Relaxed surfaces of RhPd5Te4 (P1)

Miller indices refer to the conventional cell with roughly a = 4.7 Å, b = 4.7 Å, c = 19.0 Å, alpha = 91.2°, beta = 91.2°, gamma = 91.5°. A slab's termination, or an adsorbate's site, needn't be the most stable one. Unless it was free, the lattice is the bulk crystal's, which may come from another functional.

A (001) slab (10 Pd, 2 Rh and 8 Te atoms), relaxed in RPBE with the first 10 atoms held:
20
Lattice="4.8018 0 0 0.0845 4.8157 0 0 0 31.3149" pbc="T T F"
Te 0.974 3.821 12.031
Pd 3.371 2.558 12.11
Pd 0.961 1.408 13.301
Pd 2.152 3.802 14.489
Te 3.365 1.379 14.579
Te 0.865 3.955 16.898
Pd 3.274 2.69 16.977
Pd 0.868 1.547 18.164
Pd 2.053 3.944 19.341
Te 3.274 1.503 19.481
Te 1.205 3.688 7.122
Pd 3.606 2.565 7.401
Pd 1.142 1.282 8.417
Te 3.52 1.239 9.716
Pd 2.255 3.685 9.666
Rh 3.157 2.734 21.741
Te 0.716 3.957 21.731
Rh 0.804 1.544 22.93
Pd 2.11 3.976 24.01
Te 3.222 1.534 24.137

A (001) slab with H added as an adsorbate (1 H, 20 Pd, 4 Rh and 16 Te atoms), relaxed in RPBE with the first 30 atoms held:
41
Lattice="-4.7173 4.8157 0 -4.8863 -4.8157 0 0 0 31.3149" pbc="T T F"
Te -8.484 -1.128 5.872
Te -3.682 -1.128 5.872
Pd -6.083 -2.251 6.151
Pd -5.998 2.565 6.151
Pd -3.745 -3.534 7.167
Pd -3.66 1.282 7.167
Pd -7.433 -1.131 8.416
Pd -2.631 -1.131 8.416
Te -6.084 1.239 8.466
Te -1.282 1.239 8.466
Te -3.912 -0.995 10.781
Te -3.827 3.821 10.781
Pd -6.317 -2.257 10.86
Pd -6.233 2.558 10.86
Pd -3.926 -3.407 12.051
Pd -3.841 1.408 12.051
Pd -7.536 -1.013 13.239
Pd -2.734 -1.013 13.239
Te -6.238 1.379 13.329
Te -1.436 1.379 13.329
Te -4.021 -0.861 15.648
Te -3.937 3.955 15.648
Pd -6.414 -2.125 15.727
Pd -6.33 2.69 15.727
Pd -4.019 -3.269 16.914
Pd -3.934 1.547 16.914
Pd -7.635 -0.872 18.091
Pd -2.833 -0.872 18.091
Te -6.33 1.503 18.231
Te -1.528 1.503 18.231
Te -4.163 -0.867 20.448
Rh -6.532 -2.074 20.492
Rh -6.457 2.727 20.501
Te -4.092 3.955 20.479
Rh -4.004 1.519 21.624
Rh -4.133 -3.178 21.848
Pd -7.619 -0.816 22.767
Pd -2.815 -0.835 22.808
Te -6.32 1.51 22.897
Te -1.671 1.547 22.933
H -4.107 -2.096 23.095

A (001) slab with H added as an adsorbate (1 H, 20 Pd, 4 Rh and 16 Te atoms), relaxed in RPBE with the first 30 atoms held:
41
Lattice="-4.7173 4.8157 0 -4.8863 -4.8157 0 0 0 31.3149" pbc="T T F"
Te -8.484 -1.128 5.872
Te -3.682 -1.128 5.872
Pd -6.083 -2.251 6.151
Pd -5.998 2.565 6.151
Pd -3.745 -3.534 7.167
Pd -3.66 1.282 7.167
Pd -7.433 -1.131 8.416
Pd -2.631 -1.131 8.416
Te -6.084 1.239 8.466
Te -1.282 1.239 8.466
Te -3.912 -0.995 10.781
Te -3.827 3.821 10.781
Pd -6.317 -2.257 10.86
Pd -6.233 2.558 10.86
Pd -3.926 -3.407 12.051
Pd -3.841 1.408 12.051
Pd -7.536 -1.013 13.239
Pd -2.734 -1.013 13.239
Te -6.238 1.379 13.329
Te -1.436 1.379 13.329
Te -4.021 -0.861 15.648
Te -3.937 3.955 15.648
Pd -6.414 -2.125 15.727
Pd -6.33 2.69 15.727
Pd -4.019 -3.269 16.914
Pd -3.934 1.547 16.914
Pd -7.635 -0.872 18.091
Pd -2.833 -0.872 18.091
Te -6.33 1.503 18.231
Te -1.528 1.503 18.231
Rh -6.51 -2.074 20.502
Te -4.161 -0.851 20.484
Rh -6.476 2.747 20.5
Te -4.083 3.946 20.458
Rh -4.002 1.573 21.656
Rh -4.121 -3.304 21.799
Pd -7.599 -0.781 22.798
Pd -2.797 -0.804 22.78
Te -6.318 1.608 22.909
Te -1.656 1.605 22.938
H -8.853 0.474 23.108
